Relaxed surfaces of Ti3NbC2 (R-3m)

Miller indices refer to the conventional cell with roughly a = 6.2 Å, c = 14.5 Å. A slab's termination, or an adsorbate's site, needn't be the most stable one. Unless it was free, the lattice is the bulk crystal's, which may come from another functional.

A (0001) slab with NbTi3 beyond the crystal's formula (C22Nb12Ti36), relaxed in r2SCAN:
70
Lattice="6.1967 0 0 0 10.733 0 0 0 26.8395" pbc="T T F"
Nb 3.165 5.328 7.417
Ti 6.123 5.318 7.423
Ti 1.534 2.7 7.495
Ti 4.636 2.707 7.483
Ti 1.549 7.99 7.488
Ti 4.64 8.006 7.494
Ti 3.086 10.702 7.48
Nb 6.187 10.704 7.457
C 6.188 3.571 8.547
C 3.092 8.925 8.532
C 1.537 0.881 8.557
C 4.637 0.878 8.554
C 3.083 3.572 8.576
C 4.633 6.25 8.592
C 6.185 8.933 8.562
Ti 6.181 1.8 9.741
Ti 1.521 4.51 9.74
Ti 4.654 4.472 9.744
Ti 1.556 9.793 9.743
Ti 4.625 9.803 9.745
Nb 3.089 1.784 9.788
Nb 0 7.138 9.814
Ti 3.084 7.164 9.774
Nb 0.005 3.577 12.232
Ti 1.547 6.264 12.231
Ti 1.555 0.89 12.282
Ti 4.638 0.896 12.279
Ti 3.099 3.565 12.268
Ti 4.656 6.281 12.275
Nb 3.097 8.946 12.251
Ti 6.19 8.935 12.286
C 0 1.789 13.42
C 3.098 1.789 13.42
C 1.551 4.475 13.408
C 4.651 4.474 13.405
C 0 7.155 13.42
C 3.098 7.155 13.42
C 1.546 9.837 13.434
C 4.646 9.836 13.432
Ti 3.097 0.012 14.571
Nb 6.192 0 14.608
Ti 1.559 2.682 14.561
Ti 4.641 2.688 14.557
Ti 0.007 5.376 14.553
Nb 3.099 5.364 14.589
Ti 1.541 8.03 14.565
Ti 4.65 8.047 14.609
Nb 0 7.173 17.026
Ti 0.016 1.778 17.099
Nb 3.107 1.794 17.052
Ti 1.571 4.507 17.094
Ti 4.641 4.517 17.097
Ti 3.112 7.147 17.065
Ti 1.543 9.839 17.095
Ti 4.676 9.8 17.1
C 1.563 8.06 18.247
C 0.009 0.007 18.293
C 3.114 0.005 18.263
C 1.56 2.7 18.285
C 4.659 2.697 18.283
C 0.012 5.378 18.278
C 3.105 5.386 18.307
Ti 4.663 0.878 19.345
Ti 1.557 6.304 19.345
Ti 1.561 0.871 19.357
Nb 0.01 3.607 19.382
Ti 3.111 3.608 19.36
Ti 4.648 6.32 19.351
Ti 0.073 8.993 19.416
Nb 3.032 8.982 19.422
